Relaxed structures from a DFT study of the Σ3 (55-1)/(117)[1-10] asymmetric tilt grain boundary in CsCl-type RuAl

They can include metastable forms and reference structures, such as a clean host or a free molecule. Learned potentials proposed many of the starting structures, and made any amorphous part.

One form of the boundary (118 Al and 118 Ru atoms), relaxed in r2SCAN:
236
Lattice="8.4373 0 0.0008 2.1093 15.0636 0.0016 -0.0011 -6.74 25.0466" pbc="T T T"
Al 6.33 0.008 0.009
Ru 4.212 1.479 0.203
Ru 8.444 1.478 0.202
Al 6.328 2.938 0.401
Al 2.109 2.957 0.388
Ru 4.221 4.434 0.596
Ru 8.435 4.435 0.596
Al 2.112 5.902 0.817
Al 6.325 5.914 0.842
Ru 4.217 7.385 1.041
Ru 8.439 7.373 1.034
Al 2.102 8.876 1.285
Al 6.336 8.873 1.28
Ru 4.219 10.32 1.447
Ru 8.437 10.342 1.494
Al 2.111 11.818 1.709
Al 6.326 11.818 1.709
Ru 4.219 13.302 1.888
Ru 8.437 13.298 1.892
Al 4.218 -0.332 2.077
Al 8.438 -0.334 2.076
Ru 2.11 1.195 2.306
Ru 6.328 1.18 2.332
Al 4.222 2.708 2.469
Al 8.434 2.705 2.465
Ru 2.108 4.115 2.683
Ru 6.329 4.113 2.688
Al 4.219 5.612 2.895
Al 8.438 5.612 2.897
Ru 2.114 7.102 3.135
Ru 6.324 7.106 3.139
Al 4.218 8.516 3.314
Al 8.439 8.487 3.291
Al 4.22 11.533 3.621
Ru 2.108 10.054 3.65
Ru 6.33 10.055 3.65
Al 8.437 11.591 3.727
Al 2.109 -0.561 4.133
Ru 2.15 12.961 4.115
Ru 6.288 12.964 4.114
Al 6.328 -0.608 4.165
Ru 4.201 0.967 4.313
Ru 8.454 0.962 4.307
Al 6.327 2.3 4.646
Al 2.11 2.312 4.651
Al 2.115 5.372 4.787
Al 6.323 5.375 4.789
Ru 4.218 3.801 4.867
Ru 8.438 3.784 4.858
Al 2.108 8.216 5.396
Al 6.33 8.218 5.399
Ru 4.218 6.669 5.492
Ru 8.438 9.764 5.46
Ru 4.219 9.863 5.497
Ru 8.439 6.594 5.564
Al 4.293 -0.58 6.083
Al 8.365 -0.577 6.082
Ru 8.438 12.592 6.11
Al 4.219 12.636 6.24
Al 2.044 10.872 6.361
Al 6.394 10.875 6.356
Ru 2.108 3.888 6.633
Ru 6.33 3.895 6.636
Ru 4.247 2.066 6.774
Ru 8.409 2.062 6.774
Ru 2.11 -0.033 7.163
Ru 6.329 -0.046 7.318
Al 4.219 8.37 7.325
Al 8.438 8.374 7.339
Al 2.11 6.339 7.517
Al 6.329 6.346 7.517
Ru 2.114 12.871 7.804
Ru 6.325 12.87 7.805
Al 4.218 4.342 7.99
Al 8.439 4.353 7.975
Ru 4.22 10.872 8.031
Ru 8.438 10.875 8.063
Al 2.11 2.181 8.416
Al 6.328 2.212 8.45
Ru 2.107 8.806 8.479
Ru 6.332 8.808 8.478
Al 4.199 0.208 8.782
Al 8.458 0.208 8.783
Ru 8.438 6.65 8.966
Ru 4.219 6.653 8.962
Al 6.329 -1.865 9.188
Al 2.11 -1.837 9.199
Ru 2.109 4.6 9.392
Ru 6.329 4.61 9.394
Al 2.11 11.098 9.613
Al 6.328 11.099 9.614
Ru 4.214 2.532 9.826
Ru 8.443 2.536 9.821
Al 4.219 9.069 10.002
Al 8.438 9.05 10.024
Ru 6.329 0.45 10.254
Ru 2.11 0.464 10.251
Al 2.109 6.987 10.402
Al 6.33 6.991 10.404
Ru 4.223 -1.59 10.656
Ru 8.434 -1.591 10.657
Al 4.218 4.889 10.868
Al 8.439 4.891 10.87
Ru 8.438 11.407 11.05
Ru 4.219 11.412 11.051
Al 2.11 2.831 11.285
Al 6.329 2.824 11.283
Ru 2.111 9.328 11.465
Ru 6.328 9.329 11.464
Al 4.222 0.768 11.707
Al 8.436 0.77 11.703
Ru 4.218 7.266 11.872
Ru 8.438 7.265 11.88
Al 2.11 -1.308 12.125
Al 6.328 -1.312 12.14
Ru 2.111 5.204 12.306
Ru 6.327 5.202 12.304
Al 0.001 -3.369 12.524
Al 4.219 -3.369 12.524
Ru 4.221 3.124 12.743
Ru 8.437 3.122 12.741
Al 4.22 9.638 12.907
Al 8.438 9.634 12.922
Ru 2.11 1.061 13.167
Ru 6.329 1.06 13.175
Al 2.112 7.556 13.344
Al 6.326 7.557 13.341
Ru 4.22 -1.004 13.583
Ru 8.437 -1.002 13.582
Al 4.219 5.501 13.764
Al 8.438 5.495 13.762
Ru 2.11 -3.081 13.997
Ru 6.329 -3.086 13.996
Al 2.109 3.435 14.178
Al 6.33 3.437 14.179
Ru 2.114 9.916 14.391
Ru 6.325 9.916 14.391
Al 4.218 1.334 14.644
Al 8.439 1.339 14.645
Ru 4.219 7.876 14.793
Ru 8.438 7.862 14.797
Al 2.11 -0.724 15.024
Al 6.329 -0.743 15.045
Ru 2.105 5.79 15.227
Ru 6.334 5.794 15.221
Al 4.22 -2.773 15.433
Al 8.438 -2.772 15.434
Ru 4.219 3.716 15.653
Ru 8.439 3.725 15.656
Al 8.438 10.163 15.848
Al 4.219 10.191 15.859
Ru 2.11 1.676 16.081
Ru 6.329 1.673 16.085
Al 2.09 8.118 16.264
Al 6.348 8.118 16.266
Ru 4.215 -0.482 16.569
Ru 8.441 -0.48 16.569
Al 4.22 6.113 16.597
Al 8.438 6.144 16.631
Ru 2.11 -2.55 16.984
Ru 6.328 -2.546 17.016
Al 2.109 3.972 17.072
Al 6.33 3.984 17.057
Ru 4.223 -4.544 17.242
Ru 8.434 -4.545 17.243
Al 4.219 1.98 17.53
Al 8.438 1.987 17.53
Al 2.109 -0.048 17.708
Al 6.329 -0.044 17.722
Ru 4.219 8.372 17.729
Ru 8.438 8.359 17.884
Ru 2.139 6.264 18.273
Ru 6.301 6.26 18.273
Ru 4.218 4.431 18.411
Ru 8.439 4.438 18.414
Al 4.153 -2.549 18.691
Al 8.504 -2.546 18.686
Al 6.329 -4.311 18.807
Ru 2.109 -4.266 18.937
Al 2.183 8.903 18.965
Al 6.255 8.906 18.964
Ru 2.109 1.732 19.483
Ru 6.329 -1.537 19.55
Ru 2.11 -1.438 19.588
Al 4.218 0.107 19.648
Ru 6.329 1.657 19.555
Al 8.44 0.11 19.651
Ru 2.11 4.542 20.189
Ru 6.33 4.525 20.18
Al 4.224 2.951 20.258
Al 8.433 2.954 20.261
Al 4.221 6.026 20.402
Al 8.438 6.014 20.396
Ru 2.094 7.364 20.74
Ru 6.347 7.359 20.734
Ru 4.26 -4.638 20.934
Ru 8.398 -4.635 20.932
Al 4.22 8.933 20.882
Al 8.438 8.886 20.914
Al 2.111 -3.266 21.32
Al 6.328 -3.207 21.426
Ru 4.218 -1.729 21.397
Ru 8.44 -1.728 21.397
Al 6.33 -0.19 21.733
Al 2.109 -0.161 21.756
Ru 4.223 1.22 21.908
Ru 8.434 1.224 21.912
Al 2.11 2.714 22.15
Al 6.329 2.714 22.152
Ru 4.218 4.213 22.359
Ru 8.44 4.211 22.364
Al 2.114 5.621 22.582
Al 6.325 5.618 22.578
Ru 4.22 7.146 22.715
Ru 8.438 7.131 22.741
Al 2.11 8.66 22.972
Al 6.329 8.658 22.971
Ru 2.111 -4.972 23.155
Ru 6.329 -4.977 23.16
Al 4.222 -3.492 23.339
Al 8.436 -3.492 23.339
Ru 2.111 -2.016 23.553
Ru 6.329 -1.994 23.6
Al 8.446 -0.55 23.762
Al 4.212 -0.548 23.768
Ru 6.331 0.941 24.006
Ru 2.108 0.953 24.013
Al 4.223 2.412 24.205
Al 8.436 2.424 24.23
Ru 2.113 3.891 24.452
Ru 6.327 3.892 24.451
Al 4.22 5.388 24.646
Al 8.439 5.369 24.659
Ru 2.104 6.848 24.845
Ru 6.336 6.847 24.844
Al 4.218 8.318 25.039

One form of the boundary (58 Al and 58 Ru atoms), relaxed in r2SCAN:
116
Lattice="4.2186 0 0 -2.1093 15.0636 0.0029 2.1093 -4.784 24.8847" pbc="T T T"
Al -1.055 7.532 0
Ru 1.055 9.015 0.219
Al -1.055 10.486 0.415
Ru 1.055 11.978 0.623
Al -1.055 13.44 0.826
Ru 3.164 -0.149 1.056
Al 1.055 1.338 1.251
Ru 3.164 2.79 1.476
Al 1.055 4.262 1.654
Ru 3.164 5.764 1.892
Al 1.055 7.219 2.053
Ru -1.055 8.693 2.342
Al 1.055 10.247 2.467
Ru -1.055 11.67 2.711
Al 1.055 13.127 2.928
Ru 1.055 -0.414 3.125
Al 3.164 0.989 3.366
Ru 1.055 2.49 3.599
Al 3.164 4.024 3.705
Ru 1.055 5.461 3.984
Al 3.164 6.906 4.221
Ru 1.055 8.479 4.396
Al -1.055 9.924 4.514
Al -1.055 12.948 4.851
Ru 1.055 11.314 5.021
Ru 3.164 -0.848 5.333
Al 1.055 0.684 5.467
Ru 3.164 2.28 5.648
Al 1.055 3.694 5.791
Ru 1.055 6.938 6.127
Ru 3.164 5.149 6.214
Al -1.055 11.414 6.807
Al 1.055 9.511 6.968
Ru 1.055 -1.055 7.424
Ru 3.164 0.702 7.359
Al 3.164 7.403 7.511
Al 1.055 5.241 8.021
Ru 1.055 11.866 7.965
Al 3.164 3.293 8.184
Ru 3.164 9.72 8.543
Al 1.055 1.163 8.731
Ru 1.055 7.705 8.837
Al 3.164 -1.017 9.188
Ru 3.164 5.564 9.309
Al -1.055 12.132 9.482
Ru 1.055 3.492 9.765
Al 1.055 10.074 9.921
Ru 3.164 1.468 10.059
Al 3.164 7.919 10.375
Ru 1.055 -0.622 10.556
Al 1.055 5.911 10.773
Ru 1.055 12.362 11.005
Al 3.164 3.81 11.207
Ru 3.164 10.328 11.404
Al 1.055 1.715 11.617
Ru 1.055 8.259 11.813
Al 3.164 -0.303 12
Ru 3.164 6.174 12.237
Al 1.055 -2.39 12.443
Ru 1.055 4.11 12.648
Al 1.055 10.587 12.885
Ru 3.164 2.026 13.072
Al 3.164 8.569 13.269
Ru 1.055 -0.043 13.481
Al 1.055 6.474 13.679
Ru 3.164 -2.077 13.881
Al 3.164 4.373 14.113
Ru 3.164 10.906 14.329
Al 1.055 2.366 14.51
Ru 1.055 8.816 14.826
Al 3.164 0.211 14.964
Ru 3.164 6.793 15.121
Al 5.273 -1.847 15.403
Ru 1.055 4.72 15.577
Al 1.055 11.302 15.697
Ru 3.164 2.58 16.049
Al 3.164 9.121 16.155
Ru 1.055 0.565 16.342
Al 1.055 6.992 16.701
Ru 3.164 -1.582 16.92
Al 3.164 5.044 16.865
Al 1.055 2.881 17.375
Ru 1.055 9.582 17.527
Ru 3.164 11.339 17.461
Al 3.164 0.774 17.918
Al 5.273 -1.13 18.079
Ru 1.055 5.136 18.671
Ru 3.164 3.346 18.759
Al 3.164 6.59 19.095
Ru 1.055 8.005 19.238
Al 3.164 9.601 19.418
Ru 1.055 11.132 19.553
Ru 3.164 -1.03 19.865
Al 5.273 -2.664 20.034
Al 5.273 0.36 20.371
Ru 3.164 1.806 20.49
Al 1.055 3.378 20.665
Ru 3.164 4.824 20.901
Al 1.055 6.26 21.181
Ru 3.164 7.795 21.287
Al 1.055 9.295 21.52
Ru 3.164 10.699 21.76
Al 3.164 -2.842 21.957
Ru 5.273 -1.386 22.175
Al 3.164 0.038 22.418
Ru 5.273 1.592 22.543
Al 3.164 3.065 22.833
Ru 1.055 4.52 22.993
Al 3.164 6.022 23.231
Ru 1.055 7.494 23.409
Al 3.164 8.946 23.635
Ru 1.055 10.433 23.83
Al 5.273 -3.156 24.059
Ru 3.164 -1.693 24.263
Al 5.273 -0.201 24.47
Ru 3.164 1.269 24.667

One form of the boundary (60 Al and 60 Ru atoms), relaxed in r2SCAN:
120
Lattice="4.2186 0 0 -2.1093 15.0636 0.0023 2.1093 -5.5121 25.6034" pbc="T T T"
Al -1.055 7.532 0
Ru 1.055 9.011 0.244
Al -1.055 10.445 0.496
Ru 1.055 11.945 0.699
Al -1.055 13.427 0.892
Ru 3.164 -0.152 1.041
Al 1.055 1.346 1.202
Ru 3.164 2.833 1.364
Al 1.055 4.272 1.573
Ru 3.164 5.785 1.9
Al 1.055 7.275 2.041
Ru -1.055 8.669 2.392
Al 1.055 10.179 2.57
Ru -1.055 11.634 2.83
Al 1.055 13.083 2.937
Ru 1.055 -0.409 3.137
Al 3.164 1.139 3.229
Ru 1.055 2.534 3.477
Al 3.164 3.991 3.649
Ru 1.055 5.536 3.854
Al 3.164 6.877 4.388
Ru 1.055 8.348 4.551
Al -1.055 9.836 4.605
Ru 3.164 -0.583 5.05
Al -1.055 12.915 4.97
Ru 1.055 11.226 5.185
Al 1.055 0.731 5.516
Al 1.055 3.862 5.525
Ru 3.164 2.245 5.589
Ru 1.055 6.654 6.278
Ru 3.164 4.759 6.595
Al 1.055 13.099 6.884
Al -1.055 11.148 7.053
Al 1.055 9.153 7.15
Ru 1.055 2.437 7.38
Ru 3.164 0.591 7.532
Al 3.164 7.067 7.729
Ru 1.055 -1.478 7.987
Al 1.055 4.874 8.244
Ru 1.055 11.351 8.429
Al 3.164 2.934 8.686
Ru 3.164 9.358 8.802
Ru 1.055 7.328 9.087
Al 1.055 0.755 9.172
Al 3.164 -1.272 9.521
Ru 3.164 5.257 9.627
Al -1.055 11.746 9.871
Ru 1.055 3.168 10.133
Al 1.055 9.626 10.296
Ru 3.164 1.099 10.543
Al 3.164 7.575 10.67
Ru 1.055 -0.999 10.96
Al 1.055 5.548 11.09
Ru 1.055 12 11.344
Al 3.164 3.465 11.57
Ru 3.164 9.944 11.74
Al 1.055 1.378 12.006
Ru 1.055 7.871 12.143
Al 3.164 -0.681 12.401
Ru 3.164 5.808 12.57
Al 1.055 -2.754 12.802
Ru 1.055 3.747 13.035
Al 1.055 10.237 13.203
Ru 3.164 1.684 13.461
Al 3.164 8.177 13.599
Ru 1.055 -0.389 13.864
Al 1.055 6.09 14.034
Ru 3.164 -2.444 14.26
Al 3.164 4.007 14.514
Ru 3.164 10.555 14.644
Al 1.055 1.981 14.934
Ru 1.055 8.456 15.062
Al 3.164 -0.07 15.308
Ru 3.164 6.387 15.471
Al 5.273 -2.191 15.733
Ru 1.055 4.299 15.977
Al 1.055 10.827 16.083
Al 3.164 8.8 16.432
Ru 3.164 2.227 16.517
Ru 1.055 0.198 16.802
Al 1.055 6.621 16.918
Ru 3.164 -1.796 17.175
Al 3.164 4.681 17.36
Ru 3.164 11.033 17.617
Al 1.055 2.488 17.875
Ru 1.055 8.965 18.072
Ru 3.164 7.118 18.224
Al 3.164 0.403 18.454
Al 5.273 -1.592 18.552
Al 3.164 -3.543 18.72
Ru 1.055 4.796 19.009
Ru 3.164 2.901 19.326
Ru 1.055 7.31 20.015
Al 3.164 5.693 20.079
Al 3.164 8.824 20.088
Ru 3.164 -1.671 20.419
Al 5.273 -3.36 20.634
Ru 1.055 10.138 20.554
Al 5.273 -0.281 20.999
Ru 3.164 1.207 21.054
Al 1.055 2.678 21.217
Ru 3.164 4.019 21.75
Al 1.055 5.564 21.955
Ru 3.164 7.021 22.127
Al 1.055 8.417 22.375
Ru 3.164 9.964 22.467
Al 3.164 -3.528 22.667
Ru 5.273 -2.079 22.774
Al 3.164 -0.624 23.034
Ru 5.273 0.886 23.212
Al 3.164 2.28 23.563
Ru 1.055 3.771 23.704
Al 3.164 5.283 24.031
Ru 1.055 6.722 24.24
Al 3.164 8.21 24.402
Ru 1.055 9.707 24.563
Al 5.273 -3.871 24.713
Ru 3.164 -2.39 24.906
Al 5.273 -0.89 25.109
Ru 3.164 0.544 25.36

One form of the boundary (60 Al and 60 Ru atoms), relaxed in r2SCAN:
120
Lattice="4.2186 0 0 -2.1093 15.0636 0.0034 0 -3.8513 25.8028" pbc="T T T"
Ru -1.055 7.532 0
Al 1.055 9.017 0.231
Ru -1.055 10.492 0.434
Al 1.055 11.957 0.652
Ru -1.055 13.458 0.819
Al 3.164 -0.15 1.067
Ru 1.055 1.33 1.243
Al 3.164 2.816 1.466
Ru 1.055 4.277 1.656
Al 3.164 5.738 1.854
Ru 1.055 7.233 2.101
Al -1.055 8.687 2.259
Ru 1.055 10.176 2.59
Al -1.055 11.743 2.66
Ru 1.055 13.15 2.947
Al 1.055 -0.454 3.125
Ru 3.164 1.054 3.358
Al 1.055 2.506 3.526
Ru 3.164 3.98 3.798
Al 1.055 5.488 3.91
Ru -1.055 6.927 4.19
Al 1.055 8.36 4.436
Ru -1.055 9.948 4.548
Al 1.055 11.412 4.817
Al 3.164 -0.68 5.15
Ru -1.055 12.765 5.107
Ru 1.055 0.734 5.456
Al 3.164 2.185 5.689
Ru 1.055 3.75 5.872
Al 3.164 5.173 6.008
Ru -1.055 8.429 6.319
Ru 1.055 6.614 6.429
Al -1.055 10.998 7.045
Ru 1.055 12.699 7.116
Al 1.055 -0.996 7.28
Ru 1.055 2.21 7.612
Ru 3.164 0.451 7.702
Al 1.055 8.849 7.693
Al -1.055 6.763 8.239
Al 1.055 4.798 8.428
Ru 1.055 11.139 8.815
Al 3.164 2.714 8.993
Ru -1.055 9.297 9.033
Al 1.055 0.531 9.522
Ru 1.055 7.098 9.524
Al 3.164 -1.395 9.722
Ru 3.164 5.031 10.003
Al -1.055 11.571 10.236
Ru 1.055 2.99 10.313
Al 1.055 9.357 10.694
Ru 3.164 0.88 10.802
Al -1.055 7.418 11.015
Ru 1.055 -1.188 11.283
Al 1.055 5.341 11.428
Ru 1.055 11.826 11.559
Al 3.164 3.23 11.851
Ru -1.055 9.745 12.072
Al 1.055 1.201 12.287
Ru 1.055 7.649 12.511
Al 3.164 -0.861 12.703
Ru -1.055 5.609 12.902
Al -1.055 12.079 13.1
Ru 1.055 3.569 13.292
Al 1.055 10.017 13.517
Ru 3.164 1.473 13.731
Al -1.055 7.988 13.952
Ru 1.055 -0.608 14.245
Al 1.055 5.877 14.375
Ru 1.055 12.406 14.52
Al 3.164 3.8 14.789
Ru -1.055 10.338 15.001
Al 1.055 1.861 15.11
Ru 1.055 8.228 15.491
Al 3.164 -0.353 15.568
Ru -1.055 6.187 15.801
Al -1.055 12.613 16.081
Ru 1.055 4.12 16.28
Al 1.055 10.687 16.282
Ru 3.164 1.921 16.771
Al -1.055 8.504 16.81
Ru 1.055 0.079 16.989
Al 1.055 6.42 17.375
Al 3.164 4.455 17.565
Al 1.055 2.369 18.111
Ru -1.055 10.767 18.102
Ru 1.055 9.008 18.191
Al 1.055 12.214 18.524
Ru 1.055 -1.481 18.688
Al 3.164 0.22 18.758
Ru 1.055 4.604 19.375
Ru 3.164 2.789 19.485
Al -1.055 6.045 19.795
Ru 1.055 7.468 19.931
Al -1.055 9.032 20.115
Ru 1.055 10.484 20.348
Ru 3.164 -1.547 20.696
Al -1.055 11.898 20.654
Al 1.055 -0.194 20.987
Ru 3.164 1.27 21.256
Al 1.055 2.858 21.368
Ru 3.164 4.291 21.614
Al 1.055 5.73 21.894
Ru -1.055 7.238 22.006
Al 1.055 8.712 22.277
Ru -1.055 10.164 22.446
Al 1.055 11.672 22.679
Ru 1.055 -1.932 22.857
Al 3.164 -0.525 23.144
Ru 1.055 1.042 23.213
Al 3.164 2.531 23.545
Ru 1.055 3.985 23.703
Al -1.055 5.48 23.95
Ru 1.055 6.941 24.148
Al -1.055 8.402 24.338
Ru 1.055 9.888 24.56
Al -1.055 11.368 24.737
Ru 3.164 -2.24 24.984
Al 1.055 -0.739 25.151
Ru 3.164 0.726 25.37
Al 1.055 2.201 25.573
